Relaxed structures from a DFT study of Sc on Ga's site next to interstitial H in GaN (P63mc)

They can include metastable forms, forms that only their symmetry keeps from distorting, and reference structures, such as a clean host or a free molecule. Many lattices were held, and may come from another functional. Learned potentials proposed many of the starting structures, and made any amorphous part.

A supercell with the defect (35 Ga, 1 H, 36 N and 1 Sc atoms, charge -1), relaxed in r2SCAN:
73
Lattice="-7.9599 2.7574 5.1846 7.9599 -2.7574 5.1846 4.7759 8.2721 5.1846" pbc="T T T"
N 0.002 1.842 1.955
Ga -1.596 0.925 2.607
Ga 1.601 0.922 2.613
N 4.778 0.922 4.54
N -3.104 3.712 4.482
N 0.021 3.687 4.537
N 6.367 -1.844 4.557
N -1.605 0.933 4.553
N 1.584 0.926 4.567
N 3.181 3.675 4.559
Ga 4.781 -0.916 5.17
Ga -0.021 1.847 5.17
Ga 3.184 1.839 5.172
Ga -3.256 1.884 5.211
Ga 6.36 1.854 5.174
Ga -1.569 4.611 5.166
Ga 1.602 4.597 5.192
Ga 4.762 4.601 5.193
Ga 3.172 7.345 5.192
H -4.773 2.753 5.838
N 4.791 -0.913 7.111
N 3.202 1.837 7.113
N -0.011 1.853 7.11
N 6.387 1.852 7.116
N -1.594 4.598 7.125
N 1.599 4.583 7.144
N 4.767 4.591 7.149
N 7.962 4.604 7.13
N 0.001 7.321 7.112
N 3.17 7.352 7.149
N -3.141 1.816 7.188
N -4.775 4.642 7.191
N 6.329 7.334 7.258
Ga 1.588 0.956 7.729
Ga 0.032 9.162 7.728
Ga -1.567 0.911 7.79
Ga 4.799 0.927 7.751
Ga 7.968 0.927 7.772
Ga -3.188 3.674 7.771
Ga -0.005 3.679 7.773
Ga 3.189 3.654 7.802
Ga 6.37 3.686 7.77
Ga 9.553 3.683 7.776
Ga -1.595 6.433 7.773
Ga 1.59 6.421 7.784
Ga 4.751 6.423 7.816
Ga 7.966 6.448 7.793
Ga -4.77 6.458 7.796
N 1.528 1.072 9.629
N 0.112 9.054 9.628
N 3.202 3.633 9.749
N -0.018 3.709 9.723
N 6.37 3.693 9.719
N 9.538 3.675 9.727
N -1.604 6.439 9.726
N 1.615 6.385 9.732
N 7.962 6.433 9.749
N -3.263 9.154 9.712
N 4.754 6.425 9.766
Sc -1.491 10.162 10.345
Ga 3.193 1.729 10.4
Ga -0.025 1.876 10.364
Ga 1.616 4.556 10.368
Ga 4.765 4.579 10.375
Ga 7.957 4.591 10.358
Ga 0.025 7.303 10.354
Ga 6.356 7.349 10.367
Ga 3.168 7.368 10.372
N 1.597 4.604 12.322
N 4.783 4.596 12.323
N 3.184 7.353 12.322
N 6.374 7.352 12.337
Ga 4.767 6.428 12.966

A supercell with the defect (35 Ga, 1 H, 36 N and 1 Sc atoms, charge -1), relaxed in HSE06:
73
Lattice="-7.9599 2.7574 5.1846 7.9599 -2.7574 5.1846 4.7759 8.2721 5.1846" pbc="T T T"
N 0.003 1.842 1.954
Ga -1.595 0.924 2.604
Ga 1.602 0.922 2.613
N 4.778 0.922 4.541
N -3.108 3.709 4.485
N 0.019 3.687 4.537
N 6.368 -1.843 4.557
N -1.6 0.93 4.551
N 1.586 0.926 4.568
N 3.18 3.675 4.559
Ga 4.782 -0.917 5.17
Ga -0.02 1.846 5.17
Ga 3.185 1.84 5.172
Ga -3.252 1.88 5.208
Ga 6.36 1.853 5.174
Ga -1.572 4.61 5.164
Ga 1.6 4.596 5.19
Ga 4.762 4.601 5.191
Ga 3.172 7.344 5.19
H -4.781 2.751 5.857
N 4.791 -0.914 7.112
N 3.202 1.838 7.114
N -0.011 1.853 7.111
N 6.386 1.851 7.118
N -1.594 4.598 7.125
N 1.598 4.583 7.144
N 4.768 4.59 7.149
N 7.962 4.603 7.131
N 0.001 7.321 7.113
N 3.171 7.351 7.149
N -3.141 1.816 7.187
N -4.775 4.643 7.191
N 6.328 7.333 7.265
Ga 1.588 0.956 7.729
Ga 0.033 9.162 7.729
Ga -1.569 0.911 7.789
Ga 4.797 0.925 7.752
Ga 7.968 0.926 7.77
Ga -3.189 3.674 7.769
Ga -0.005 3.679 7.771
Ga 3.188 3.654 7.799
Ga 6.37 3.685 7.769
Ga 9.553 3.683 7.774
Ga -1.595 6.433 7.773
Ga 1.591 6.421 7.781
Ga 4.751 6.423 7.817
Ga 7.966 6.448 7.793
Ga -4.771 6.457 7.794
N 1.53 1.072 9.63
N 0.112 9.056 9.63
N 3.202 3.639 9.746
N -0.018 3.709 9.723
N 6.37 3.692 9.719
N 9.538 3.675 9.727
N -1.604 6.438 9.727
N 1.615 6.387 9.731
N -3.261 9.153 9.711
N 4.756 6.425 9.767
N 7.963 6.433 9.75
Ga 3.192 1.735 10.398
Ga -0.023 1.877 10.36
Ga 1.615 4.558 10.366
Ga 4.765 4.58 10.374
Ga 7.956 4.59 10.358
Ga 0.026 7.305 10.352
Ga 6.357 7.35 10.366
Ga 3.17 7.367 10.372
Sc -1.49 10.164 10.351
N 1.597 4.604 12.322
N 4.783 4.596 12.323
N 3.184 7.353 12.322
N 6.374 7.353 12.337
Ga 4.767 6.428 12.964

A supercell with the defect (35 Ga, 1 H, 36 N and 1 Sc atoms, charge -1), relaxed in PBEsol:
73
Lattice="-7.9599 2.7574 5.1846 7.9599 -2.7574 5.1846 4.7759 8.2721 5.1846" pbc="T T T"
N 0.003 1.842 1.954
Ga -1.595 0.924 2.605
Ga 1.603 0.922 2.61
N 4.779 0.922 4.539
N -3.108 3.709 4.485
N 0.02 3.687 4.536
N 6.368 -1.844 4.558
N -1.603 0.931 4.551
N 1.585 0.926 4.565
N 3.181 3.676 4.56
Ga 4.781 -0.917 5.169
Ga -0.02 1.846 5.169
Ga 3.185 1.839 5.172
Ga -3.252 1.88 5.21
Ga 6.36 1.854 5.174
Ga -1.571 4.61 5.166
Ga 1.601 4.597 5.192
Ga 4.762 4.602 5.193
Ga 3.172 7.344 5.192
H -4.779 2.751 5.871
N 4.791 -0.913 7.111
N 3.202 1.837 7.113
N -0.01 1.853 7.11
N 6.386 1.852 7.117
N -1.594 4.598 7.125
N 1.599 4.583 7.144
N 4.767 4.59 7.148
N 7.962 4.604 7.13
N 0.001 7.322 7.112
N 3.17 7.351 7.149
N -3.139 1.816 7.187
N -4.774 4.645 7.191
N 6.328 7.334 7.254
Ga 1.589 0.955 7.729
Ga 0.033 9.163 7.729
Ga -1.566 0.91 7.792
Ga 4.798 0.926 7.752
Ga 7.969 0.927 7.772
Ga -3.189 3.674 7.769
Ga -0.005 3.679 7.772
Ga 3.188 3.654 7.801
Ga 6.37 3.686 7.77
Ga 9.553 3.684 7.776
Ga -1.595 6.433 7.773
Ga 1.59 6.421 7.783
Ga 4.751 6.423 7.815
Ga 7.966 6.449 7.789
Ga -4.77 6.46 7.797
N 1.53 1.07 9.63
N 0.112 9.057 9.63
N 3.202 3.634 9.747
N -0.018 3.709 9.723
N 6.369 3.693 9.719
N 9.537 3.675 9.727
N -1.604 6.439 9.726
N 1.615 6.386 9.731
N 7.963 6.433 9.747
N -3.263 9.154 9.712
N 4.754 6.425 9.765
Sc -1.492 10.162 10.344
Ga 3.192 1.732 10.4
Ga -0.023 1.875 10.363
Ga 1.616 4.557 10.368
Ga 4.764 4.58 10.375
Ga 7.956 4.591 10.357
Ga 0.024 7.305 10.354
Ga 6.356 7.349 10.365
Ga 3.169 7.368 10.372
N 1.597 4.604 12.322
N 4.784 4.597 12.322
N 3.184 7.353 12.322
N 6.374 7.352 12.335
Ga 4.767 6.428 12.966

A supercell with the defect (35 Ga, 1 H, 36 N and 1 Sc atoms, charge -1), relaxed in RPBE:
73
Lattice="-7.9599 2.7574 5.1846 7.9599 -2.7574 5.1846 4.7759 8.2721 5.1846" pbc="T T T"
N 0.003 1.841 1.955
Ga -1.596 0.924 2.605
Ga 1.603 0.92 2.608
N 4.778 0.922 4.538
N -3.106 3.709 4.484
N 0.021 3.688 4.536
N 6.368 -1.845 4.559
N -1.606 0.933 4.552
N 1.584 0.926 4.564
N 3.182 3.677 4.561
Ga 4.781 -0.916 5.167
Ga -0.021 1.846 5.167
Ga 3.185 1.839 5.169
Ga -3.253 1.881 5.211
Ga 6.359 1.854 5.173
Ga -1.57 4.611 5.166
Ga 1.601 4.598 5.193
Ga 4.763 4.603 5.195
Ga 3.174 7.345 5.193
H -4.779 2.751 5.871
N 4.791 -0.913 7.109
N 3.203 1.837 7.112
N -0.01 1.853 7.108
N 6.387 1.852 7.116
N -1.594 4.598 7.124
N 1.599 4.583 7.145
N 4.766 4.59 7.149
N 7.962 4.605 7.13
N 0.001 7.321 7.111
N 3.169 7.351 7.149
N -3.136 1.814 7.188
N -4.775 4.648 7.192
N 6.324 7.332 7.252
Ga 1.59 0.954 7.727
Ga 0.032 9.163 7.727
Ga -1.563 0.909 7.793
Ga 4.798 0.925 7.75
Ga 7.969 0.926 7.771
Ga -3.19 3.673 7.766
Ga -0.005 3.678 7.772
Ga 3.188 3.652 7.802
Ga 6.37 3.686 7.769
Ga 9.552 3.685 7.775
Ga -1.595 6.433 7.774
Ga 1.589 6.421 7.784
Ga 4.748 6.422 7.816
Ga -4.77 6.463 7.798
Ga 7.965 6.451 7.787
N 1.529 1.067 9.63
N 0.109 9.057 9.629
N 3.202 3.63 9.749
N -0.019 3.709 9.723
N 6.369 3.693 9.718
N 9.539 3.676 9.727
N -1.605 6.44 9.726
N 1.615 6.384 9.732
N 7.962 6.434 9.746
N -3.256 9.158 9.715
N 4.753 6.424 9.766
Sc -1.491 10.162 10.346
Ga 3.193 1.73 10.401
Ga -0.024 1.875 10.365
Ga 1.616 4.554 10.368
Ga 4.764 4.579 10.375
Ga 7.956 4.592 10.356
Ga 0.024 7.303 10.355
Ga 6.355 7.349 10.365
Ga 3.168 7.369 10.373
N 1.596 4.605 12.322
N 4.785 4.598 12.323
N 3.185 7.352 12.322
N 6.374 7.352 12.335
Ga 4.769 6.429 12.968
